Relaxed crystal structures

Cs2AgGdCl6 (Fm-3m), relaxed in r2SCAN:
{"group": "Fm-3m", "cell": {"a": 10.777}, "sites": [["Cs", "8c", 0.25, 0.25, 0.25], ["Ag", "4a", 0, 0, 0], ["Gd", "4b", 0.5, 0.5, 0.5], ["Cl", "24e", 0.2532, 0, 0]]}

Cs2AgBiBr6 (Fm-3m), relaxed in r2SCAN:
{"group": "Fm-3m", "cell": {"a": 11.345}, "sites": [["Cs", "8c", 0.25, 0.25, 0.25], ["Ag", "4a", 0, 0, 0], ["Bi", "4b", 0.5, 0.5, 0.5], ["Br", "24e", 0.2482, 0, 0]]}

Cs2NaScBr6 (Fm-3m), relaxed in r2SCAN:
{"group": "Fm-3m", "cell": {"a": 11.103}, "sites": [["Cs", "8c", 0.25, 0.25, 0.25], ["Na", "4a", 0, 0, 0], ["Sc", "4b", 0.5, 0.5, 0.5], ["Br", "24e", 0.2614, 0, 0]]}

Cs2ScTaTe6 (Fm-3m), relaxed in r2SCAN:
{"group": "Fm-3m", "cell": {"a": 11.281}, "sites": [["Cs", "8c", 0.25, 0.25, 0.25], ["Ta", "4a", 0, 0, 0], ["Sc", "4b", 0.5, 0.5, 0.5], ["Te", "24e", 0.2451, 0, 0]]}

Cs2HfZrTe6 (Fm-3m), relaxed in r2SCAN:
{"group": "Fm-3m", "cell": {"a": 11.411}, "sites": [["Cs", "8c", 0.25, 0.25, 0.25], ["Hf", "4a", 0, 0, 0], ["Zr", "4b", 0.5, 0.5, 0.5], ["Te", "24e", 0.2489, 0, 0]]}

Cs2GdYCl6 (Fm-3m), relaxed in r2SCAN:
{"group": "Fm-3m", "cell": {"a": 10.792}, "sites": [["Cs", "8c", 0.25, 0.25, 0.25], ["Y", "4a", 0, 0, 0], ["Gd", "4b", 0.5, 0.5, 0.5], ["Cl", "24e", 0.2469, 0, 0]]}

Cs2TlAgBr6 (Fm-3m), relaxed in r2SCAN:
{"group": "Fm-3m", "cell": {"a": 11.155}, "sites": [["Cs", "8c", 0.25, 0.25, 0.25], ["Ag", "4a", 0, 0, 0], ["Tl", "4b", 0.5, 0.5, 0.5], ["Br", "24e", 0.2487, 0, 0]]}

Cs2AgCoI6 (Fm-3m), no spin, relaxed in r2SCAN:
{"group": "Fm-3m", "cell": {"a": 11.4}, "sites": [["Cs", "8c", 0.25, 0.25, 0.25], ["Ag", "4a", 0, 0, 0], ["Co", "4b", 0.5, 0.5, 0.5], ["I", "24e", 0.2648, 0, 0]]}

Cs2TaNbTe6 (Fm-3m), relaxed in r2SCAN:
{"group": "Fm-3m", "cell": {"a": 11.109}, "sites": [["Cs", "8c", 0.25, 0.25, 0.25], ["Ta", "4a", 0, 0, 0], ["Nb", "4b", 0.5, 0.5, 0.5], ["Te", "24e", 0.249, 0, 0]]}

Cs2AgSbBr6 (Fm-3m), relaxed in r2SCAN:
{"group": "Fm-3m", "cell": {"a": 11.24}, "sites": [["Cs", "8c", 0.25, 0.25, 0.25], ["Ag", "4a", 0, 0, 0], ["Sb", "4b", 0.5, 0.5, 0.5], ["Br", "24e", 0.2505, 0, 0]]}

Cs2NaLaCl6 (Fm-3m), relaxed in r2SCAN:
{"group": "Fm-3m", "cell": {"a": 11.01}, "sites": [["Cs", "8c", 0.25, 0.25, 0.25], ["Na", "4a", 0, 0, 0], ["La", "4b", 0.5, 0.5, 0.5], ["Cl", "24e", 0.2486, 0, 0]]}
